Relaxed structures: InP/In0.625Al0.375As0.4375P0.5625 on InP(001)

Each layer is strained to the substrate's lattice, and an alloy is one quasirandom cell.

A superlattice of the two layers (Al7As10In41P38), relaxed in r2SCAN:
96
Lattice="8.3226 0 0 0 8.3226 0 0 0 34.8267" pbc="T T T"
In 8.308 4.172 0.747
In 4.17 0.026 0.833
In 4.17 4.135 0.82
In 8.308 8.315 0.791
P 2.06 4.162 2.239
P 2.066 0.001 2.259
P 6.251 0.001 2.284
P 6.259 4.162 2.263
In 2.066 2.086 3.719
In 6.254 2.087 3.736
In 2.076 6.238 3.717
In 6.244 6.237 3.733
P 0.003 2.082 5.203
P 4.156 2.083 5.179
P 0.003 6.241 5.192
P 4.156 6.24 5.185
In 4.16 0.002 6.649
In 0.001 4.165 6.658
In 4.159 4.16 6.65
In 0.001 8.32 6.657
P 2.081 -0.001 8.12
P 6.241 0 8.12
P 2.082 4.162 8.116
P 6.24 4.162 8.116
In 2.078 2.084 9.579
In 6.245 2.084 9.583
In 2.078 6.239 9.581
In 6.245 6.239 9.584
P 4.159 2.085 11.037
P 4.159 6.238 11.038
P 0.004 2.092 11.053
P 0.004 6.231 11.055
In 0.007 0.001 12.5
In 4.157 0 12.49
In 0.009 4.16 12.543
In 4.157 4.162 12.504
P 6.239 0.001 13.941
P 2.087 0 13.964
P 2.104 4.161 14.008
P 6.223 4.16 13.981
In 6.219 2.063 15.421
In 6.224 6.259 15.418
In 2.111 2.061 15.455
In 2.105 6.262 15.453
P 8.311 2.079 16.858
P 8.311 6.241 16.859
P 4.181 6.341 16.944
P 4.181 1.984 16.959
In 8.279 0 18.312
In 4.196 4.17 18.321
In 8.285 4.158 18.31
Al 4.216 8.315 18.285
As 2.197 8.311 19.689
P 6.128 8.314 19.701
As 2.073 4.173 19.831
P 6.245 4.17 19.81
In 6.203 2.053 21.211
In 6.228 6.271 21.244
In 2.115 2.033 21.298
In 2.083 6.293 21.339
P 8.296 1.969 22.66
P 4.186 2.083 22.777
P 8.29 6.346 22.755
As 4.187 6.231 22.898
Al 8.265 0.038 24.025
Al 4.214 0.092 24.086
Al 4.17 4.057 24.128
In 8.314 4.118 24.065
As 2.065 0.119 25.331
P 6.255 0.124 25.341
P 2.179 4.043 25.447
P 6.144 4.043 25.449
In 6.202 6.276 26.72
Al 2.062 2.089 26.811
Al 6.262 2.054 26.762
In 2.129 6.239 26.773
P 8.304 2.085 28.03
As 4.183 1.967 28.155
As 8.306 6.23 28.223
As 4.188 6.349 28.36
In 8.283 0.093 29.631
In 8.268 4.059 29.647
Al 4.215 0.054 29.719
In 4.212 4.103 29.698
P 6.168 0.049 31.083
As 2.161 0.05 31.076
As 2.06 4.121 31.165
P 6.259 4.122 31.186
In 2.039 6.271 32.627
In 6.271 6.271 32.554
In 2.09 2.059 32.739
In 6.226 2.059 32.664
P 8.3 2.061 34.144
As 4.176 6.248 34.117
P 8.296 6.266 34.102
P 4.179 2.075 34.174
